Relaxed structures from a DFT study of these cases:
- tricarbonyl(cycloheptatriene)molybdenum adsorbed on TiN(111), with a full layer of O in the places of the next N, and H on one O in three
- the reaction O-H* + Mo(cht)(CO)3 → O-Mo(CO)3(cht·H)* (Mo(cht)(CO)3 = tricarbonyl(cycloheptatriene)molybdenum) on TiN(111), with a full layer of O in the places of the next N, and H on one O in three
- the reaction Mo(cht)(CO)3 → Mo(cht)(CO)2* + CO (Mo(cht)(CO)3 = tricarbonyl(cycloheptatriene)molybdenum) on TiN(111), with a full layer of O in the places of the next N, and H on one O in three

They can include metastable forms and reference structures, such as a clean host or a free molecule. Learned potentials proposed many of the starting structures, and made any amorphous part.

A slab (C10H12MoN36O27Ti48), relaxed in r2SCAN+rVV10 with the first 48 atoms held:
134
Lattice="10.3475 0 0 -5.1737 8.9612 0 0 0 32.5" pbc="T T F"
O 1.725 0 6
O 6.898 0 6
O -0.862 1.494 6
O 4.312 1.494 6
O 1.725 2.987 6
O 6.898 2.987 6
O -0.862 4.481 6
O 4.312 4.481 6
O -3.449 5.974 6
O 1.725 5.974 6
O -0.862 7.468 6
O 4.312 7.468 6
Ti 3.449 0 6.95
Ti 8.623 0 6.95
Ti 0.862 1.494 6.95
Ti 6.036 1.494 6.95
Ti -1.725 2.987 6.95
Ti 3.449 2.987 6.95
Ti 0.862 4.481 6.95
Ti 6.036 4.481 6.95
Ti -1.725 5.974 6.95
Ti 3.449 5.974 6.95
Ti -4.312 7.468 6.95
Ti 0.862 7.468 6.95
N 0 0 8.17
N 5.174 0 8.17
N 2.587 1.494 8.17
N 7.761 1.494 8.17
N 0 2.987 8.17
N 5.174 2.987 8.17
N -2.587 4.481 8.17
N 2.587 4.481 8.17
N 0 5.974 8.17
N 5.174 5.974 8.17
N -2.587 7.468 8.17
N 2.587 7.468 8.17
Ti 1.725 0 9.389
Ti 6.898 0 9.389
Ti -0.862 1.494 9.389
Ti 4.312 1.494 9.389
Ti 1.725 2.987 9.389
Ti 6.898 2.987 9.389
Ti -0.862 4.481 9.389
Ti 4.312 4.481 9.389
Ti -3.449 5.974 9.389
Ti 1.725 5.974 9.389
Ti -0.862 7.468 9.389
Ti 4.312 7.468 9.389
N 0.86 1.496 10.612
N 6.033 1.497 10.612
N -1.721 2.987 10.611
N 3.453 2.986 10.612
N 0.86 4.476 10.611
N 6.033 4.477 10.612
N -1.727 5.978 10.612
N 3.447 5.977 10.613
N -4.308 7.466 10.613
N 0.867 7.468 10.612
N -1.727 8.957 10.612
N 3.447 8.956 10.612
Ti 5.173 -0.001 11.833
Ti 2.585 1.491 11.834
Ti 7.76 1.491 11.831
Ti 0 2.986 11.849
Ti 2.586 4.478 11.834
Ti 7.76 4.48 11.829
Ti 0.001 5.973 11.83
Ti 5.171 5.973 11.837
Ti 5.174 8.958 11.835
Ti 5.173 2.988 11.851
Ti -2.587 7.469 11.853
Ti 2.587 7.467 11.852
N -0.859 1.502 13.063
N 4.316 1.5 13.066
N 1.713 2.987 13.064
N 6.883 2.987 13.064
N -0.857 4.469 13.063
N 4.318 4.47 13.068
N -3.446 5.983 13.068
N 1.731 5.984 13.067
N -0.875 7.467 13.066
N 4.3 7.467 13.072
N -3.443 8.948 13.069
N 1.73 8.949 13.067
Ti 8.663 0.07 14.249
Ti 0.901 1.426 14.237
Ti 6.074 1.423 14.249
Ti 3.376 2.985 14.243
Ti 8.538 2.986 14.242
Ti 0.9 4.55 14.244
Ti -1.687 5.905 14.247
Ti 0.777 7.466 14.249
Ti 3.485 0.067 14.256
Ti 6.074 4.548 14.257
Ti 3.489 5.901 14.25
Ti 5.958 7.468 14.26
O 0 0.004 15.281
O 2.582 1.493 15.275
O 7.761 1.492 15.266
O 2.582 4.474 15.277
O 7.761 4.477 15.263
O 0 5.97 15.267
O 5.171 5.971 15.272
O -0.002 8.959 15.269
O -0.015 2.991 15.364
O 5.178 2.984 15.372
O -2.582 7.46 15.369
O 2.583 7.468 15.382
H 5.229 2.939 16.338
H -0.041 3.006 16.329
H -2.503 7.428 16.337
H 2.565 7.482 16.343
H 2.064 2.994 17.039
H 0.695 1.069 17.372
C 1.606 2.879 18.014
O -2.045 7.585 18.146
C 0.836 1.745 18.214
O 5.284 2.456 18.199
H 2.252 4.843 18.473
C 4.355 2.015 18.734
C -2.207 8.617 18.655
C 1.618 4.081 18.925
H 0.615 4.515 19.027
H 10.073 0.378 19.434
C 0.342 1.268 19.475
Mo 2.699 1.359 19.565
C 2.179 3.693 20.268
H 2.963 4.311 20.689
C 0.683 1.719 20.757
C 3.716 0.524 21.044
C 1.6 2.767 21.11
H 0.297 1.133 21.583
O -0.857 8.956 21.875
H 1.942 2.746 22.14

A slab (C10H12MoN36O27Ti48), relaxed in r2SCAN+rVV10 with the first 48 atoms held:
134
Lattice="10.3475 0 0 -5.1737 8.9612 0 0 0 32.5" pbc="T T F"
O 1.725 0 6
O 6.898 0 6
O -0.862 1.494 6
O 4.312 1.494 6
O 1.725 2.987 6
O 6.898 2.987 6
O -0.862 4.481 6
O 4.312 4.481 6
O -3.449 5.974 6
O 1.725 5.974 6
O -0.862 7.468 6
O 4.312 7.468 6
Ti 3.449 0 6.95
Ti 8.623 0 6.95
Ti 0.862 1.494 6.95
Ti 6.036 1.494 6.95
Ti -1.725 2.987 6.95
Ti 3.449 2.987 6.95
Ti 0.862 4.481 6.95
Ti 6.036 4.481 6.95
Ti -1.725 5.974 6.95
Ti 3.449 5.974 6.95
Ti -4.312 7.468 6.95
Ti 0.862 7.468 6.95
N 0 0 8.17
N 5.174 0 8.17
N 2.587 1.494 8.17
N 7.761 1.494 8.17
N 0 2.987 8.17
N 5.174 2.987 8.17
N -2.587 4.481 8.17
N 2.587 4.481 8.17
N 0 5.974 8.17
N 5.174 5.974 8.17
N -2.587 7.468 8.17
N 2.587 7.468 8.17
Ti 1.725 0 9.389
Ti 6.898 0 9.389
Ti -0.862 1.494 9.389
Ti 4.312 1.494 9.389
Ti 1.725 2.987 9.389
Ti 6.898 2.987 9.389
Ti -0.862 4.481 9.389
Ti 4.312 4.481 9.389
Ti -3.449 5.974 9.389
Ti 1.725 5.974 9.389
Ti -0.862 7.468 9.389
Ti 4.312 7.468 9.389
N 0.86 1.496 10.611
N 6.032 1.497 10.613
N -1.721 2.987 10.611
N 3.454 2.988 10.613
N 0.861 4.477 10.612
N 6.034 4.477 10.613
N -1.726 5.977 10.612
N 3.448 5.978 10.613
N -4.308 7.466 10.612
N 0.866 7.467 10.612
N -1.727 8.957 10.612
N 3.446 8.956 10.612
Ti 2.586 1.494 11.831
Ti 7.758 1.494 11.83
Ti 0.001 2.987 11.849
Ti -2.587 4.479 11.834
Ti 2.587 4.48 11.834
Ti -0.001 5.973 11.834
Ti 5.172 5.972 11.837
Ti -0.001 8.959 11.833
Ti 5.173 8.958 11.829
Ti 5.175 2.988 11.852
Ti -2.587 7.467 11.851
Ti 2.586 7.467 11.852
N -0.858 1.501 13.062
N 4.317 1.503 13.067
N 1.713 2.985 13.063
N 6.884 2.986 13.067
N -0.858 4.469 13.064
N 4.316 4.47 13.072
N -3.446 5.983 13.068
N 1.731 5.984 13.069
N -0.873 7.468 13.066
N 4.299 7.465 13.069
N -3.443 8.947 13.064
N 1.73 8.949 13.066
Ti 8.662 0.064 14.249
Ti 0.904 1.419 14.242
Ti 6.078 1.419 14.249
Ti 3.365 2.986 14.247
Ti 8.541 2.983 14.242
Ti 0.899 4.546 14.239
Ti -1.688 5.911 14.243
Ti 3.489 0.065 14.25
Ti 6.077 4.55 14.252
Ti 3.486 5.906 14.26
Ti 0.783 7.464 14.255
Ti 5.956 7.466 14.255
O -0.001 0.001 15.263
O 2.584 1.491 15.266
O 7.761 1.493 15.267
O -2.583 4.478 15.276
O 2.58 4.477 15.28
O 0 5.967 15.275
O 5.174 5.971 15.271
O -0.002 8.959 15.269
O 0.001 2.969 15.364
O 5.172 2.982 15.382
O -2.59 7.471 15.37
O 2.587 7.474 15.371
H -0.003 2.937 16.328
H 5.165 2.956 16.343
H -2.581 7.538 16.337
H 2.571 7.552 16.338
H -1.038 4.764 17.031
H 1.308 4.527 17.393
C -0.723 4.42 18.008
C 0.64 4.314 18.225
O -2.183 7.83 18.188
O 2.211 7.844 18.157
H 7.593 4.005 18.44
C -1.344 7.239 18.726
C 1.392 7.197 18.668
C -1.784 3.834 18.906
H 8.684 2.749 19.012
H 2.362 4.023 19.468
C 1.283 4.119 19.495
Mo 0.036 6.124 19.57
C -1.743 4.517 20.249
H -2.674 4.893 20.656
C 0.705 4.194 20.77
C 0.236 7.426 21.047
C -0.664 4.473 21.105
H 1.395 4.149 21.605
O 0.385 8.211 21.879
H -0.828 4.782 22.132

A slab (C10H12MoN36O27Ti48), relaxed in r2SCAN+rVV10 with the first 48 atoms held:
134
Lattice="10.3475 0 0 -5.1737 8.9612 0 0 0 32.5" pbc="T T F"
O 1.725 0 6
O 6.898 0 6
O -0.862 1.494 6
O 4.312 1.494 6
O 1.725 2.987 6
O 6.898 2.987 6
O -0.862 4.481 6
O 4.312 4.481 6
O -3.449 5.974 6
O 1.725 5.974 6
O -0.862 7.468 6
O 4.312 7.468 6
Ti 3.449 0 6.95
Ti 8.623 0 6.95
Ti 0.862 1.494 6.95
Ti 6.036 1.494 6.95
Ti -1.725 2.987 6.95
Ti 3.449 2.987 6.95
Ti 0.862 4.481 6.95
Ti 6.036 4.481 6.95
Ti -1.725 5.974 6.95
Ti 3.449 5.974 6.95
Ti -4.312 7.468 6.95
Ti 0.862 7.468 6.95
N 0 0 8.17
N 5.174 0 8.17
N 2.587 1.494 8.17
N 7.761 1.494 8.17
N 0 2.987 8.17
N 5.174 2.987 8.17
N -2.587 4.481 8.17
N 2.587 4.481 8.17
N 0 5.974 8.17
N 5.174 5.974 8.17
N -2.587 7.468 8.17
N 2.587 7.468 8.17
Ti 1.725 0 9.389
Ti 6.898 0 9.389
Ti -0.862 1.494 9.389
Ti 4.312 1.494 9.389
Ti 1.725 2.987 9.389
Ti 6.898 2.987 9.389
Ti -0.862 4.481 9.389
Ti 4.312 4.481 9.389
Ti -3.449 5.974 9.389
Ti 1.725 5.974 9.389
Ti -0.862 7.468 9.389
Ti 4.312 7.468 9.389
N 0.86 1.499 10.612
N 6.034 1.496 10.614
N -1.72 2.985 10.613
N 3.454 2.989 10.612
N 0.86 4.477 10.613
N 6.035 4.475 10.612
N -1.726 5.976 10.613
N 3.446 5.978 10.612
N -4.307 7.468 10.61
N 0.865 7.466 10.613
N -1.725 8.957 10.611
N 3.445 8.957 10.611
Ti 10.346 0 11.825
Ti 2.588 1.494 11.827
Ti 7.759 1.492 11.838
Ti -2.585 4.476 11.835
Ti 2.586 4.48 11.834
Ti -0.001 5.973 11.84
Ti 5.173 5.972 11.827
Ti -2.586 7.467 11.847
Ti 0 8.958 11.837
Ti 0 2.989 11.853
Ti 5.175 2.987 11.851
Ti 2.584 7.469 11.853
N -0.859 1.503 13.067
N 4.318 1.504 13.066
N 1.712 2.989 13.066
N 6.888 2.985 13.072
N -0.856 4.468 13.074
N 4.317 4.468 13.065
N -3.444 5.981 13.06
N 1.728 5.982 13.072
N -0.872 7.467 13.069
N 4.295 7.467 13.06
N 1.73 8.948 13.072
N -3.444 8.952 13.056
Ti 3.485 0.067 14.242
Ti 0.899 1.424 14.239
Ti 3.364 2.984 14.247
Ti 6.075 4.551 14.245
Ti -1.688 5.909 14.244
Ti 3.487 5.904 14.247
Ti 5.953 7.467 14.23
Ti 8.663 0.067 14.254
Ti 6.078 1.421 14.252
Ti 8.544 2.989 14.262
Ti 0.899 4.55 14.263
Ti 0.786 7.466 14.258
O 2.588 1.489 15.26
O 7.761 1.489 15.273
O 2.59 4.477 15.267
O 7.756 4.484 15.281
O -0.009 5.975 15.281
O 5.179 5.973 15.256
O -5.17 8.956 15.26
O -0.009 8.958 15.282
O 0.006 2.977 15.38
O 5.171 2.989 15.38
O -2.613 7.481 15.358
O 2.599 7.463 15.382
H 0.094 2.864 16.336
H 5.156 3.009 16.342
H 2.728 7.435 16.339
H -2.748 7.551 16.318
H -0.721 7.869 17.222
H -1.809 5.773 17.268
O 0.986 1.722 17.841
O 4.238 7.153 17.864
C 1.366 0.707 18.247
C -1.793 6.324 18.203
C -1.142 7.567 18.178
C 5.298 7.374 18.267
H 4.396 0.575 18.904
H 7.162 4.918 18.993
Mo -3.337 7.942 19.077
C -1.068 8.541 19.226
C -2.532 5.735 19.281
C -1.446 8.372 20.544
C -2.587 6.178 20.587
C -4.406 8.533 20.621
H 3.726 0.297 21.169
H 7.044 5.691 21.238
H -0.551 6.525 21.223
C -1.524 7.032 21.236
O -4.985 8.861 21.563
H -1.79 7.191 22.28

A slab (C10H12MoN36O27Ti48), relaxed in r2SCAN+rVV10 with the first 48 atoms held:
134
Lattice="10.3475 0 0 -5.1737 8.9612 0 0 0 32.5" pbc="T T F"
O 1.725 0 6
O 6.898 0 6
O -0.862 1.494 6
O 4.312 1.494 6
O 1.725 2.987 6
O 6.898 2.987 6
O -0.862 4.481 6
O 4.312 4.481 6
O -3.449 5.974 6
O 1.725 5.974 6
O -0.862 7.468 6
O 4.312 7.468 6
Ti 3.449 0 6.95
Ti 8.623 0 6.95
Ti 0.862 1.494 6.95
Ti 6.036 1.494 6.95
Ti -1.725 2.987 6.95
Ti 3.449 2.987 6.95
Ti 0.862 4.481 6.95
Ti 6.036 4.481 6.95
Ti -1.725 5.974 6.95
Ti 3.449 5.974 6.95
Ti -4.312 7.468 6.95
Ti 0.862 7.468 6.95
N 0 0 8.17
N 5.174 0 8.17
N 2.587 1.494 8.17
N 7.761 1.494 8.17
N 0 2.987 8.17
N 5.174 2.987 8.17
N -2.587 4.481 8.17
N 2.587 4.481 8.17
N 0 5.974 8.17
N 5.174 5.974 8.17
N -2.587 7.468 8.17
N 2.587 7.468 8.17
Ti 1.725 0 9.389
Ti 6.898 0 9.389
Ti -0.862 1.494 9.389
Ti 4.312 1.494 9.389
Ti 1.725 2.987 9.389
Ti 6.898 2.987 9.389
Ti -0.862 4.481 9.389
Ti 4.312 4.481 9.389
Ti -3.449 5.974 9.389
Ti 1.725 5.974 9.389
Ti -0.862 7.468 9.389
Ti 4.312 7.468 9.389
N 0.86 1.496 10.614
N 6.034 1.498 10.613
N -1.72 2.987 10.612
N 3.453 2.986 10.613
N 0.86 4.475 10.612
N 6.034 4.477 10.612
N -1.727 5.978 10.612
N 3.447 5.976 10.612
N -4.308 7.467 10.612
N 0.866 7.467 10.611
N -1.727 8.958 10.612
N 3.447 8.957 10.611
Ti 2.585 1.492 11.836
Ti 7.762 1.493 11.831
Ti 2.587 4.477 11.833
Ti 7.76 4.479 11.832
Ti 0 5.971 11.83
Ti 5.173 5.972 11.834
Ti 2.587 7.468 11.849
Ti 0 8.96 11.829
Ti 5.173 8.958 11.836
Ti 0 2.987 11.852
Ti 5.174 2.989 11.852
Ti -2.588 7.469 11.852
N -0.856 1.503 13.068
N 4.315 1.502 13.068
N 1.713 2.986 13.071
N 6.885 2.987 13.066
N -0.856 4.468 13.067
N 4.318 4.466 13.067
N -3.445 5.981 13.067
N 1.727 5.983 13.062
N -0.877 7.467 13.064
N 4.301 7.469 13.065
N -3.443 8.949 13.07
N 1.73 8.95 13.063
Ti 8.66 0.07 14.247
Ti 6.073 1.424 14.247
Ti 8.538 2.986 14.248
Ti 0.903 4.551 14.249
Ti -1.687 5.904 14.248
Ti 3.487 5.91 14.227
Ti 0.777 7.467 14.243
Ti 3.487 0.067 14.257
Ti 0.902 1.42 14.251
Ti 3.37 2.987 14.258
Ti 6.073 4.548 14.257
Ti 5.96 7.465 14.252
O 2.586 1.491 15.271
O 7.76 1.492 15.267
O 2.587 4.482 15.275
O 7.759 4.479 15.269
O 0.001 5.973 15.266
O 5.168 5.973 15.275
O 0 8.958 15.263
O 5.168 8.954 15.281
O -0.004 2.988 15.381
O 5.177 2.981 15.375
O -2.58 7.465 15.367
O 2.574 7.471 15.365
H 5.243 2.947 16.341
H -0.027 2.997 16.343
H -2.511 7.405 16.334
H 2.548 7.462 16.33
H 3.609 5.596 17.082
H 4.611 7.75 17.328
C 3.497 6.087 18.041
O -2.383 6.894 18.126
O 5.688 3.133 18.216
C 4.107 7.321 18.192
H 2.108 4.576 18.57
C -3.359 6.529 18.643
C 5.621 4.159 18.75
C 2.47 5.515 18.987
H 1.603 6.181 19.084
H 9.943 0.035 19.351
C 4.298 8.023 19.429
Mo 5.382 5.931 19.568
C 3.106 5.256 20.329
C 4.093 7.545 20.731
H 2.958 4.283 20.782
C 6.625 5.482 21.042
C 3.64 6.241 21.132
H 4.427 8.194 21.532
O -2.959 5.235 21.871
H 3.844 5.986 22.166

A slab (C10H12MoN36O27Ti48), relaxed in r2SCAN+rVV10 with the first 48 atoms held:
134
Lattice="10.3475 0 0 -5.1737 8.9612 0 0 0 32.5" pbc="T T F"
O 1.725 0 6
O 6.898 0 6
O -0.862 1.494 6
O 4.312 1.494 6
O 1.725 2.987 6
O 6.898 2.987 6
O -0.862 4.481 6
O 4.312 4.481 6
O -3.449 5.974 6
O 1.725 5.974 6
O -0.862 7.468 6
O 4.312 7.468 6
Ti 3.449 0 6.95
Ti 8.623 0 6.95
Ti 0.862 1.494 6.95
Ti 6.036 1.494 6.95
Ti -1.725 2.987 6.95
Ti 3.449 2.987 6.95
Ti 0.862 4.481 6.95
Ti 6.036 4.481 6.95
Ti -1.725 5.974 6.95
Ti 3.449 5.974 6.95
Ti -4.312 7.468 6.95
Ti 0.862 7.468 6.95
N 0 0 8.17
N 5.174 0 8.17
N 2.587 1.494 8.17
N 7.761 1.494 8.17
N 0 2.987 8.17
N 5.174 2.987 8.17
N -2.587 4.481 8.17
N 2.587 4.481 8.17
N 0 5.974 8.17
N 5.174 5.974 8.17
N -2.587 7.468 8.17
N 2.587 7.468 8.17
Ti 1.725 0 9.389
Ti 6.898 0 9.389
Ti -0.862 1.494 9.389
Ti 4.312 1.494 9.389
Ti 1.725 2.987 9.389
Ti 6.898 2.987 9.389
Ti -0.862 4.481 9.389
Ti 4.312 4.481 9.389
Ti -3.449 5.974 9.389
Ti 1.725 5.974 9.389
Ti -0.862 7.468 9.389
Ti 4.312 7.468 9.389
N 0.861 1.496 10.613
N 6.033 1.497 10.612
N -1.72 2.986 10.611
N 3.453 2.986 10.613
N 0.861 4.476 10.611
N 6.033 4.476 10.612
N -1.727 5.978 10.611
N 3.447 5.977 10.613
N -4.308 7.467 10.613
N 0.867 7.468 10.612
N -1.727 8.958 10.613
N 3.448 8.957 10.612
Ti 5.174 -0.001 11.833
Ti 2.584 1.493 11.838
Ti 7.758 1.492 11.833
Ti 2.588 4.478 11.834
Ti 7.76 4.478 11.829
Ti -0.001 5.974 11.828
Ti 5.171 5.972 11.834
Ti -2.587 7.469 11.85
Ti 2.588 7.469 11.85
Ti -5.173 8.959 11.835
Ti 0.001 2.987 11.85
Ti 5.173 2.988 11.852
N -0.856 1.502 13.067
N 4.316 1.501 13.071
N 1.711 2.984 13.069
N 6.884 2.985 13.065
N -0.857 4.468 13.061
N 4.316 4.468 13.069
N -3.446 5.983 13.064
N 1.732 5.983 13.064
N -0.875 7.469 13.063
N 4.299 7.466 13.069
N -3.444 8.95 13.071
N 1.731 8.95 13.066
Ti 8.661 0.07 14.249
Ti 8.54 2.986 14.245
Ti 0.902 4.545 14.242
Ti 6.075 4.547 14.245
Ti -1.686 5.904 14.237
Ti 0.782 7.469 14.243
Ti 3.487 0.066 14.257
Ti 0.902 1.422 14.258
Ti 6.075 1.422 14.25
Ti 3.366 2.988 14.253
Ti 3.491 5.902 14.252
Ti 5.956 7.468 14.254
O 2.586 1.491 15.272
O 7.76 1.494 15.267
O -2.586 4.482 15.265
O 2.58 4.482 15.273
O 0.002 5.976 15.252
O 5.176 5.97 15.271
O 0 8.955 15.272
O 5.17 8.958 15.27
O -0.01 2.99 15.377
O 5.174 2.985 15.385
O -2.586 7.456 15.372
O 2.587 7.468 15.383
H -0.082 3.03 16.339
H 5.175 2.973 16.348
H -2.55 7.367 16.337
H 2.603 7.486 16.346
H 6.718 5.076 17.399
H 0.681 5.076 17.675
H -0.443 7.147 17.759
C -0.341 5.04 18.037
C -1.053 6.283 18.005
C 6.892 5.465 18.41
C -2.365 6.511 18.395
H -2.668 7.551 18.492
C -0.759 3.823 18.604
H -0.005 3.043 18.662
H 5.965 5.934 18.74
C -2 3.535 19.268
C 7.24 4.352 19.369
H 8.353 2.629 19.865
H 6.467 4.027 20.055
Mo -1.086 5.499 20.198
C 0.394 6.735 20.594
O 1.287 7.43 20.823
C -2.254 6.504 21.464
C -0.341 4.436 21.693
O -2.967 7.092 22.145
O 0.137 3.847 22.559

A slab (C10H12MoN36O27Ti48), relaxed in r2SCAN+rVV10 with the first 48 atoms held:
134
Lattice="10.3475 0 0 -5.1737 8.9612 0 0 0 32.5" pbc="T T F"
O 1.725 0 6
O 6.898 0 6
O -0.862 1.494 6
O 4.312 1.494 6
O 1.725 2.987 6
O 6.898 2.987 6
O -0.862 4.481 6
O 4.312 4.481 6
O -3.449 5.974 6
O 1.725 5.974 6
O -0.862 7.468 6
O 4.312 7.468 6
Ti 3.449 0 6.95
Ti 8.623 0 6.95
Ti 0.862 1.494 6.95
Ti 6.036 1.494 6.95
Ti -1.725 2.987 6.95
Ti 3.449 2.987 6.95
Ti 0.862 4.481 6.95
Ti 6.036 4.481 6.95
Ti -1.725 5.974 6.95
Ti 3.449 5.974 6.95
Ti -4.312 7.468 6.95
Ti 0.862 7.468 6.95
N 0 0 8.17
N 5.174 0 8.17
N 2.587 1.494 8.17
N 7.761 1.494 8.17
N 0 2.987 8.17
N 5.174 2.987 8.17
N -2.587 4.481 8.17
N 2.587 4.481 8.17
N 0 5.974 8.17
N 5.174 5.974 8.17
N -2.587 7.468 8.17
N 2.587 7.468 8.17
Ti 1.725 0 9.389
Ti 6.898 0 9.389
Ti -0.862 1.494 9.389
Ti 4.312 1.494 9.389
Ti 1.725 2.987 9.389
Ti 6.898 2.987 9.389
Ti -0.862 4.481 9.389
Ti 4.312 4.481 9.389
Ti -3.449 5.974 9.389
Ti 1.725 5.974 9.389
Ti -0.862 7.468 9.389
Ti 4.312 7.468 9.389
N 0.86 1.498 10.612
N 6.032 1.498 10.612
N -1.72 2.988 10.612
N 3.453 2.987 10.613
N 0.861 4.477 10.613
N 6.035 4.476 10.613
N -1.726 5.977 10.613
N 3.448 5.976 10.613
N -4.307 7.465 10.612
N 0.866 7.466 10.611
N -1.729 8.957 10.612
N 3.446 8.957 10.609
Ti 2.584 1.494 11.834
Ti 7.759 1.495 11.825
Ti -2.586 4.479 11.838
Ti 2.587 4.479 11.84
Ti 0 5.972 11.836
Ti 5.174 5.97 11.836
Ti 2.588 7.467 11.847
Ti -0.003 8.958 11.827
Ti 5.174 8.958 11.827
Ti 0.001 2.989 11.853
Ti 5.172 2.989 11.853
Ti -2.587 7.466 11.85
N -0.856 1.505 13.06
N 4.314 1.504 13.066
N 1.714 2.987 13.072
N 6.886 2.988 13.067
N -0.855 4.468 13.072
N 4.317 4.469 13.075
N -3.445 5.98 13.072
N 1.728 5.981 13.068
N -0.877 7.466 13.066
N 4.3 7.466 13.06
N -3.443 8.948 13.065
N 1.729 8.95 13.056
Ti 3.493 0.07 14.248
Ti 8.664 0.069 14.232
Ti 0.903 1.424 14.247
Ti 6.077 1.425 14.239
Ti 3.485 5.909 14.243
Ti 0.783 7.467 14.241
Ti 5.953 7.468 14.245
Ti 3.368 2.989 14.262
Ti 8.543 2.984 14.252
Ti 0.899 4.544 14.26
Ti 6.072 4.548 14.263
Ti -1.685 5.9 14.251
O 2.585 1.486 15.267
O 7.76 1.485 15.261
O 2.587 4.488 15.281
O 7.761 4.476 15.273
O 0.004 5.978 15.281
O 5.17 5.977 15.281
O 0 8.955 15.258
O 5.168 8.955 15.259
O -0.005 2.973 15.38
O 5.176 2.974 15.38
O -2.588 7.469 15.38
O 2.585 7.496 15.359
H -0.052 2.842 16.336
H 5.223 2.839 16.336
H -2.59 7.488 16.341
H 2.584 7.651 16.318
H 1.472 5.99 17.241
H 3.834 6.026 17.262
O 5.762 1.438 17.836
O -0.564 1.471 17.862
C 6.472 0.621 18.244
C 1.938 6.236 18.191
C 3.342 6.255 18.203
C 9.08 0.647 18.268
H 0.022 6.801 18.93
H 5.229 6.867 18.978
Mo 2.607 8.364 19.081
C 1.043 6.61 19.245
C 4.209 6.65 19.274
C 7.749 0.632 20.619
C 1.375 6.871 20.561
C 3.848 6.901 20.583
H 2.625 5.239 21.226
C 2.612 6.335 21.241
H 0.591 7.274 21.191
H 4.611 7.321 21.228
O 7.732 1.304 21.556
H 2.598 6.642 22.286

A slab (C10H12MoN36O27Ti48), relaxed in r2SCAN+rVV10 with the first 48 atoms held:
134
Lattice="10.3475 0 0 -5.1737 8.9612 0 0 0 32.5" pbc="T T F"
O 1.725 0 6
O 6.898 0 6
O -0.862 1.494 6
O 4.312 1.494 6
O 1.725 2.987 6
O 6.898 2.987 6
O -0.862 4.481 6
O 4.312 4.481 6
O -3.449 5.974 6
O 1.725 5.974 6
O -0.862 7.468 6
O 4.312 7.468 6
Ti 3.449 0 6.95
Ti 8.623 0 6.95
Ti 0.862 1.494 6.95
Ti 6.036 1.494 6.95
Ti -1.725 2.987 6.95
Ti 3.449 2.987 6.95
Ti 0.862 4.481 6.95
Ti 6.036 4.481 6.95
Ti -1.725 5.974 6.95
Ti 3.449 5.974 6.95
Ti -4.312 7.468 6.95
Ti 0.862 7.468 6.95
N 0 0 8.17
N 5.174 0 8.17
N 2.587 1.494 8.17
N 7.761 1.494 8.17
N 0 2.987 8.17
N 5.174 2.987 8.17
N -2.587 4.481 8.17
N 2.587 4.481 8.17
N 0 5.974 8.17
N 5.174 5.974 8.17
N -2.587 7.468 8.17
N 2.587 7.468 8.17
Ti 1.725 0 9.389
Ti 6.898 0 9.389
Ti -0.862 1.494 9.389
Ti 4.312 1.494 9.389
Ti 1.725 2.987 9.389
Ti 6.898 2.987 9.389
Ti -0.862 4.481 9.389
Ti 4.312 4.481 9.389
Ti -3.449 5.974 9.389
Ti 1.725 5.974 9.389
Ti -0.862 7.468 9.389
Ti 4.312 7.468 9.389
N 8.623 0.001 10.607
N 0.86 1.5 10.616
N 6.036 1.493 10.615
N -1.718 2.989 10.62
N 3.455 2.982 10.611
N 0.858 4.479 10.61
N 6.038 4.471 10.609
N -1.729 5.979 10.616
N 3.448 5.975 10.603
N -4.309 7.47 10.611
N 0.86 7.468 10.607
N -1.729 8.957 10.619
Ti 0.004 0.006 11.836
Ti 2.583 1.5 11.85
Ti 7.768 1.49 11.836
Ti 2.587 4.465 11.818
Ti 7.754 4.483 11.848
Ti -0.008 5.972 11.838
Ti 5.184 5.964 11.816
Ti 2.58 7.478 11.831
Ti -0.002 8.951 11.834
Ti 0.012 3.004 11.856
Ti 5.178 2.981 11.85
Ti -2.607 7.467 11.853
N 4.323 4.455 13.042
N 1.701 5.983 13.027
N 4.312 7.492 13.025
N 4.312 1.506 13.072
N 9.484 1.49 13.083
N 1.709 2.984 13.079
N 6.885 2.99 13.072
N -0.858 4.465 13.077
N -3.44 5.983 13.075
N -0.863 7.466 13.08
N 1.734 8.946 13.067
N -3.44 8.951 13.074
Ti 3.45 5.968 14.105
Ti 6.074 1.427 14.239
Ti 0.904 4.541 14.244
Ti 5.964 7.466 14.234
Ti 3.489 0.067 14.258
Ti 0.888 1.409 14.266
Ti 3.369 3.001 14.258
Ti 8.541 2.983 14.259
Ti 6.064 4.55 14.252
Ti -1.667 5.908 14.268
Ti 0.864 7.469 14.306
Ti 3.443 8.96 14.319
O 2.589 1.5 15.266
O 7.764 1.481 15.268
O 7.75 4.482 15.265
O 2.629 4.567 15.326
O 0.015 5.974 15.273
O 5.085 5.975 15.302
O 2.637 7.388 15.331
O 5.162 8.944 15.275
O 0 8.954 15.253
O 0.004 2.992 15.393
O 5.18 2.973 15.372
O -2.599 7.465 15.394
H 5.205 2.921 16.339
H -0.002 3.007 16.357
H -2.636 7.47 16.359
Mo 3.51 5.945 16.942
H 1.567 8.816 16.989
H 0.086 6.919 17.663
H -0.642 8.491 17.729
C 4.293 4.437 17.827
C 4.959 6.8 17.928
C 1.448 8.563 18.039
C 2.082 5.41 18.183
C 0.107 7.862 18.224
H 3.56 8.551 18.193
O 4.779 3.491 18.303
O 5.921 7.228 18.406
C 2.725 7.95 18.544
H 6.57 0.57 18.565
O 1.303 4.93 18.881
C -0.329 7.638 19.63
H -1.404 7.604 19.784
C 2.862 7.583 19.93
H 3.881 7.464 20.287
C 0.44 7.469 20.721
C 1.878 7.414 20.849
H -0.089 7.316 21.657
H 2.22 7.198 21.856
